Relaxed structures from a DFT study of one Cr atom on free-standing graphene with a divacancy whose 4 rim atoms are replaced by O

They can include metastable forms and reference structures, such as a clean host or a free molecule. Learned potentials proposed many of the starting structures, and made any amorphous part.

A slab (C66CrO4, net moment 3 μB), relaxed in r2SCAN+rVV10:
71
Lattice="14.7285 0 0 -7.3642 12.7552 0 0 0 14" pbc="T T F"
C 3.079 2.508 6.349
C 4.282 10.248 6.349
C 9.216 0.346 6.401
C 11.663 0.306 6.419
O 1.85 0.426 6.372
C 4.277 0.372 6.39
C 6.748 0.357 6.388
C 1.855 1.815 6.382
C 4.307 1.794 6.352
C 6.767 1.771 6.382
C 9.239 1.758 6.419
C 10.483 2.449 6.449
C 5.53 2.482 6.361
C 7.999 2.473 6.404
C 3.075 3.914 6.354
C 5.534 3.901 6.362
C 7.997 3.886 6.415
C 1.85 4.621 6.382
C 4.308 4.612 6.351
C 6.762 4.599 6.393
C 9.221 4.59 6.446
C 1.838 6.038 6.377
C 4.298 6.021 6.354
C 6.752 6.012 6.409
C 0.609 6.744 6.409
C 3.063 6.734 6.354
C 5.523 6.718 6.377
C 3.053 8.143 6.351
C 5.512 8.135 6.382
C -1.86 8.166 6.446
C 0.599 8.156 6.392
C 4.286 8.842 6.354
C -0.635 8.87 6.415
C 1.827 8.854 6.362
C -3.121 10.306 6.449
C -0.638 10.282 6.404
C 1.831 10.273 6.361
C 5.506 10.94 6.382
C -1.878 10.998 6.418
C 0.594 10.985 6.382
C 3.054 10.962 6.352
O 5.511 12.329 6.372
C -4.302 12.45 6.419
C -1.854 12.409 6.401
C 0.614 12.398 6.388
C 3.084 12.383 6.39
C 11.746 1.718 6.469
C 0.655 2.516 6.478
C 12.926 2.498 6.536
C -1.817 3.889 6.514
C 0.632 3.921 6.453
C 10.461 3.873 6.461
C -0.6 4.627 6.498
C 11.673 4.599 6.478
C -3.066 6.023 6.473
C -0.617 6.031 6.459
C 9.213 6.009 6.464
C -1.852 6.747 6.464
C 7.979 6.725 6.459
C 10.428 6.732 6.473
C 7.962 8.129 6.498
C -4.311 8.157 6.478
C 6.729 8.835 6.453
C -3.1 8.883 6.461
C 9.178 8.867 6.513
C 6.707 10.24 6.478
C -5.564 10.258 6.535
C -4.385 11.037 6.469
O -0.549 1.825 6.69
O 7.911 10.931 6.689
Cr -0.001 0 7.651

A slab (C66CrO4, net moment 2 μB), relaxed in r2SCAN+rVV10:
71
Lattice="14.7285 0 0 -7.3642 12.7552 0 0 0 14" pbc="T T F"
O 0.067 1.993 5.902
C 0.843 2.545 6.83
O 1.952 0.446 7.187
Cr 14.155 0.958 7.306
C 1.981 1.841 7.275
C 0.667 3.908 7.303
C -0.602 4.559 7.462
C -4.293 12.461 7.534
C -1.836 3.813 7.632
C 1.854 4.616 7.611
C -0.624 5.982 7.615
C -4.388 11.041 7.646
C 4.284 0.371 7.726
C 3.121 2.515 7.663
C 3.088 3.928 7.729
C -3.082 5.998 7.731
C -1.857 6.711 7.692
C 0.595 6.716 7.711
C -1.869 8.138 7.739
C -3.107 8.871 7.737
C -5.59 10.282 7.727
C -3.131 10.298 7.727
C 4.321 1.796 7.796
C 12.868 2.401 7.757
C 11.664 4.567 7.761
C 1.831 6.025 7.761
C 10.418 6.729 7.787
C 0.583 8.131 7.815
C -4.323 8.158 7.757
C -0.646 8.846 7.796
C 9.168 8.885 7.788
C -1.889 10.984 7.804
O 7.916 10.975 7.8
C 5.526 2.492 7.93
C 10.43 3.877 7.899
C 4.3 4.624 7.891
C 9.2 4.605 7.932
C 4.288 6.037 7.934
C 9.194 6.023 7.876
C 3.052 6.732 7.898
C 7.963 6.745 7.915
C 7.945 8.157 7.879
C 1.807 8.84 7.93
C 6.721 8.869 7.933
C -0.653 10.265 7.859
C 6.717 10.289 7.926
C -1.866 12.397 7.85
C 6.722 0.35 7.962
C 11.642 1.738 7.973
C 6.742 1.772 7.987
C 9.181 1.761 8.045
C 7.96 2.481 8.022
C 10.407 2.459 7.991
C 5.524 3.913 7.955
C 7.971 3.9 7.994
C 6.745 4.616 7.987
C 6.739 6.034 7.969
C 5.513 6.74 7.973
C 3.04 8.146 7.957
C 5.5 8.158 7.981
C 4.271 8.855 8.006
C 1.806 10.256 8.002
C 0.571 10.97 7.965
C 5.501 10.969 8.03
C 0.579 12.389 8.013
C 9.165 0.346 8.067
C 11.571 0.328 8.083
C 4.268 10.268 8.052
C 3.028 10.953 8.075
C 3.028 12.378 8.098
O 5.457 12.381 8.093

A slab (C66CrO4), relaxed in r2SCAN+rVV10:
71
Lattice="14.7285 0 0 -7.3642 12.7552 0 0 0 14" pbc="T T F"
O -0.149 1.661 5.755
C 0.722 2.42 6.396
C 1.92 1.786 6.745
C 0.61 3.847 6.683
O 1.916 0.403 6.752
C -0.626 4.568 6.81
C 11.59 0.465 6.856
C 3.092 2.499 6.937
C 3.059 3.911 6.922
C 1.821 4.589 6.854
C 9.16 4.642 6.94
C 11.629 4.617 6.936
C -3.087 6.031 6.911
C -0.625 5.998 6.876
C 1.823 6.019 6.93
C 9.18 6.047 6.92
C -1.853 6.73 6.921
C 0.601 6.728 6.919
C 7.954 6.74 6.932
C 10.414 6.747 6.914
C -4.306 8.162 6.938
C -4.304 12.447 6.925
C 4.286 0.367 6.986
C 6.729 0.362 7.026
C 9.181 0.374 7.004
Cr 13.536 0.687 7.002
C 4.301 1.789 6.996
C 6.718 1.781 7.004
C 9.138 1.796 6.96
C 11.517 1.854 6.976
C 5.505 2.496 7.005
C 7.925 2.501 6.97
C 10.316 2.547 6.959
C -1.873 3.874 6.952
C 5.499 3.915 6.984
C 7.939 3.92 6.954
C 10.376 3.943 6.956
C 4.278 4.621 6.97
C 6.717 4.625 6.962
C 4.276 6.034 6.985
C 6.722 6.035 6.953
C 3.051 6.741 6.993
C 5.5 6.739 6.991
C 7.964 8.136 6.963
C -1.851 8.155 6.959
C 0.608 8.151 6.993
C 6.745 8.828 7.039
C -3.086 8.877 6.965
C -0.623 8.862 6.99
C 9.188 8.86 6.979
C -3.108 10.297 6.987
C -0.624 10.28 7.013
C -4.368 11.025 6.99
C -1.866 10.988 7.003
C 0.61 10.994 7.047
C -1.857 12.402 7.018
C 0.598 12.412 7.035
C 3.073 12.438 7.014
C 12.752 2.487 7.12
C 5.505 8.15 7.054
C 3.063 8.165 7.059
C 1.837 8.869 7.07
C 4.3 8.882 7.134
C -5.568 10.258 7.055
C 1.857 10.296 7.104
C 6.776 10.198 7.245
O 7.973 10.892 7.24
C 3.095 11.013 7.172
C 4.337 10.301 7.309
C 5.628 10.917 7.599
O 5.847 12.048 8.245

A slab (C66CrO4, net moment 3 μB), relaxed in r2SCAN+rVV10:
71
Lattice="14.7285 0 0 -7.3642 12.7552 0 0 0 14" pbc="T T F"
C 0.611 3.922 6.35
O -0.577 1.817 6.365
C 0.624 2.516 6.381
C 12.912 2.501 6.417
C -1.837 3.892 6.389
C 3.056 3.914 6.387
C 5.515 3.901 6.415
C 7.978 3.886 6.419
C 10.442 3.874 6.42
C -0.621 4.629 6.352
C 1.831 4.621 6.357
C 4.289 4.612 6.383
C 6.743 4.599 6.397
C 9.203 4.59 6.406
C 11.653 4.6 6.402
C -3.085 6.024 6.391
C -0.637 6.032 6.362
C 1.819 6.038 6.355
C 4.279 6.021 6.359
C 6.733 6.011 6.365
C 9.195 6.009 6.385
C -1.871 6.747 6.385
C 0.591 6.745 6.364
C 3.044 6.735 6.359
C 5.504 6.718 6.355
C 7.96 6.724 6.363
C 10.409 6.732 6.392
C 3.035 8.144 6.383
C 5.493 8.135 6.358
C 7.945 8.127 6.353
C -4.329 8.156 6.403
C -1.879 8.166 6.407
C 0.581 8.157 6.397
C 4.268 8.842 6.387
C 6.713 8.834 6.351
C -3.118 8.882 6.421
C -0.654 8.87 6.42
C 1.809 8.855 6.415
C 9.161 8.864 6.39
C 6.7 10.24 6.383
C -5.588 10.255 6.419
O 7.901 10.939 6.371
C 9.199 0.346 6.482
C 11.645 0.312 6.537
C 4.255 0.373 6.517
C 6.728 0.358 6.476
C 11.73 1.723 6.47
C 1.831 1.827 6.48
C 4.286 1.795 6.502
C 6.748 1.771 6.469
C 9.221 1.759 6.465
C 3.059 2.51 6.457
C 5.51 2.483 6.465
C 7.981 2.474 6.451
C 10.465 2.451 6.451
C 4.265 10.247 6.457
C -3.141 10.305 6.452
C -0.657 10.282 6.452
C 1.813 10.273 6.466
C 5.493 10.93 6.481
C -4.406 11.033 6.471
C -1.898 10.997 6.466
C 0.576 10.985 6.469
C 3.038 10.961 6.502
C -4.321 12.444 6.538
C -1.875 12.41 6.482
C 0.596 12.398 6.476
C 3.069 12.383 6.516
O 1.834 0.438 6.689
O 5.49 12.319 6.69
Cr 14.707 0.001 7.65
